Relaxed structures: Fm-3m LuN(100) on P42/mnm MgSb2O6(100)

4 cells of LuN(100) on 1 of MgSb2O6(100), with [001] along [010]; the film is strained by −1.4% and −1.9% in the plane and +0.7% along its normal. The learned potential PET-MAD placed the film on the substrate, for up to three pairs of terminations. DFT then relaxed up to 6 Å on each side of the interface, with the rest of the substrate held and the rest of the film rigid, and the same atoms of each slab alone.

The interface (40 Lu, 8 Mg, 40 N, 48 O and 16 Sb atoms), relaxed in r2SCAN+rVV10:
152
Lattice="4.6503 0 0 0 9.2538 0 0 0 56" pbc="T T F"
O 2.917 2.961 6.978
O 2.921 6.292 6.979
O 3.145 0 7.108
Mg 2.368 4.627 7.952
Sb 2.409 1.557 8.086
Sb 2.41 7.695 8.086
O 1.311 0 8.812
O 1.269 3.017 8.924
O 1.268 6.237 8.922
O 3.696 4.627 9.529
O 3.679 1.556 9.563
O 3.677 7.698 9.564
Mg 0.024 0 10.441
Sb 4.636 3.082 10.414
Sb 4.635 6.173 10.413
O 0.942 1.589 11.324
O 0.886 4.628 11.291
O 0.942 7.665 11.324
O 3.256 3.043 11.841
O 3.256 6.211 11.842
O 3.221 0.001 11.879
Sb 2.325 1.55 12.757
Mg 2.325 4.627 12.757
Sb 2.325 7.703 12.757
O 1.437 0 13.645
O 1.404 3.041 13.678
O 1.404 6.212 13.678
O 3.729 1.585 14.161
O 3.762 4.627 14.194
O 3.729 7.668 14.161
Mg 0 0 15.082
Sb 0 3.076 15.082
Sb 0 6.177 15.082
O 0.921 1.585 16.003
O 0.888 4.627 15.97
O 0.921 7.668 16.003
O 3.213 0 16.519
O 3.246 3.041 16.486
O 3.246 6.212 16.486
Sb 2.325 1.55 17.407
Mg 2.325 4.627 17.407
Sb 2.325 7.703 17.407
O 1.437 0 18.296
O 1.404 3.041 18.328
O 1.404 6.212 18.328
O 3.729 1.585 18.812
O 3.762 4.627 18.844
O 3.729 7.668 18.812
Mg 0 0 19.733
Sb 0 3.076 19.733
Sb 0 6.177 19.733
O 0.9 1.576 20.631
O 0.878 4.623 20.646
O 0.916 7.64 20.698
O 3.209 3.061 21.071
O 3.185 9.192 21.111
O 3.247 6.199 21.178
Sb 2.352 1.519 21.951
Mg 2.343 4.622 22.137
Sb 2.333 7.679 22.115
O 1.468 0.037 22.932
O 1.477 2.947 22.988
O 1.414 6.229 23.13
O 3.802 1.573 23.241
O 3.708 7.731 23.537
O 3.761 4.563 23.604
Mg 4.649 0.065 24.285
Sb 0.022 3.046 24.274
Sb 0.099 6.367 24.64
O 1.138 4.102 25.429
O 1.021 8.024 25.395
O 4.459 1.639 25.586
Lu 1.43 3.748 27.508
Lu 1.429 8.341 27.452
Lu 3.794 1.434 27.623
Lu 3.759 6.044 27.759
N 3.742 8.356 27.835
N 1.509 1.412 27.874
N 3.741 3.758 27.862
N 1.443 6.051 27.871
Lu 1.449 1.419 30.089
Lu 3.765 3.721 30.095
Lu 1.439 6.052 30.105
N 3.766 6.053 30.119
Lu 3.765 8.379 30.081
N 3.781 1.423 30.157
N 1.437 3.736 30.201
N 1.437 8.362 30.208
N 1.441 1.423 32.504
Lu 3.766 1.423 32.504
Lu 1.441 3.736 32.504
N 3.766 3.736 32.504
N 1.441 6.05 32.504
Lu 3.766 6.05 32.504
Lu 1.441 8.363 32.504
N 3.766 8.363 32.504
Lu 1.441 1.423 34.879
N 3.766 1.423 34.879
N 1.441 3.736 34.879
Lu 3.766 3.736 34.879
Lu 1.441 6.05 34.879
N 3.766 6.05 34.879
N 1.441 8.363 34.879
Lu 3.766 8.363 34.879
N 1.441 1.423 37.255
Lu 3.766 1.423 37.255
Lu 1.441 3.736 37.255
N 3.766 3.736 37.255
N 1.441 6.05 37.255
Lu 3.766 6.05 37.255
Lu 1.441 8.363 37.255
N 3.766 8.363 37.255
Lu 1.441 1.423 39.63
N 3.766 1.423 39.63
N 1.441 3.736 39.63
Lu 3.766 3.736 39.63
Lu 1.441 6.05 39.63
N 3.766 6.05 39.63
N 1.441 8.363 39.63
Lu 3.766 8.363 39.63
N 1.441 1.423 42.006
Lu 3.766 1.423 42.006
Lu 1.441 3.736 42.006
N 3.766 3.736 42.006
N 1.441 6.05 42.006
Lu 3.766 6.05 42.006
Lu 1.441 8.363 42.006
N 3.766 8.363 42.006
Lu 1.441 1.423 44.381
N 3.766 1.423 44.381
N 1.441 3.736 44.381
Lu 3.766 3.736 44.381
Lu 1.441 6.05 44.381
N 3.766 6.05 44.381
N 1.441 8.363 44.381
Lu 3.766 8.363 44.381
Lu 3.766 1.421 46.734
Lu 1.441 3.735 46.734
Lu 3.766 6.048 46.734
Lu 1.441 8.361 46.734
N 1.441 1.424 46.751
N 3.767 3.738 46.751
N 1.441 6.051 46.751
N 3.767 8.365 46.751
N 3.768 1.424 49.046
N 1.443 3.737 49.046
N 3.768 6.051 49.046
N 1.443 8.364 49.046
Lu 1.441 1.422 49.052
Lu 3.766 3.736 49.052
Lu 1.441 6.049 49.052
Lu 3.766 8.362 49.052

The strained slab of Fm-3m LuN(100) alone (40 Lu and 40 N atoms), relaxed in r2SCAN+rVV10:
80
Lattice="4.6503 0 0 0 9.2538 0 0 0 34.56" pbc="T T F"
N 1.449 1.416 6.685
Lu 3.774 1.416 6.657
Lu 1.449 3.729 6.657
N 3.775 3.729 6.685
N 1.449 6.043 6.685
Lu 3.774 6.043 6.657
Lu 1.449 8.356 6.657
N 3.775 8.356 6.685
Lu 1.449 1.415 8.974
N 3.774 1.416 8.96
N 1.449 3.729 8.96
Lu 3.774 3.729 8.974
Lu 1.449 6.042 8.974
N 3.774 6.043 8.96
N 1.449 8.356 8.96
Lu 3.774 8.356 8.974
N 1.449 1.416 11.342
Lu 3.774 1.416 11.342
Lu 1.449 3.729 11.342
N 3.774 3.729 11.342
N 1.449 6.043 11.342
Lu 3.774 6.043 11.342
Lu 1.449 8.356 11.342
N 3.774 8.356 11.342
Lu 1.449 1.416 13.717
N 3.774 1.416 13.717
N 1.449 3.729 13.717
Lu 3.774 3.729 13.717
Lu 1.449 6.043 13.717
N 3.774 6.043 13.717
N 1.449 8.356 13.717
Lu 3.774 8.356 13.717
N 1.449 1.416 16.093
Lu 3.774 1.416 16.093
Lu 1.449 3.729 16.093
N 3.774 3.729 16.093
N 1.449 6.043 16.093
Lu 3.774 6.043 16.093
Lu 1.449 8.356 16.093
N 3.774 8.356 16.093
Lu 1.449 1.416 18.468
N 3.774 1.416 18.468
N 1.449 3.729 18.468
Lu 3.774 3.729 18.468
Lu 1.449 6.043 18.468
N 3.774 6.043 18.468
N 1.449 8.356 18.468
Lu 3.774 8.356 18.468
N 1.449 1.416 20.844
Lu 3.774 1.416 20.844
Lu 1.449 3.729 20.844
N 3.774 3.729 20.844
N 1.449 6.043 20.844
Lu 3.774 6.043 20.844
Lu 1.449 8.356 20.844
N 3.774 8.356 20.844
Lu 1.449 1.416 23.219
N 3.774 1.416 23.219
N 1.449 3.729 23.219
Lu 3.774 3.729 23.219
Lu 1.449 6.043 23.219
N 3.774 6.043 23.219
N 1.449 8.356 23.219
Lu 3.774 8.356 23.219
N 1.45 1.417 25.589
Lu 3.774 1.414 25.572
Lu 1.449 3.728 25.572
N 3.775 3.731 25.589
N 1.45 6.044 25.589
Lu 3.774 6.041 25.572
Lu 1.449 8.354 25.572
N 3.775 8.358 25.589
Lu 1.449 1.415 27.89
N 3.776 1.417 27.884
N 1.451 3.73 27.884
Lu 3.775 3.728 27.89
Lu 1.449 6.042 27.89
N 3.776 6.044 27.884
N 1.451 8.357 27.884
Lu 3.775 8.355 27.89
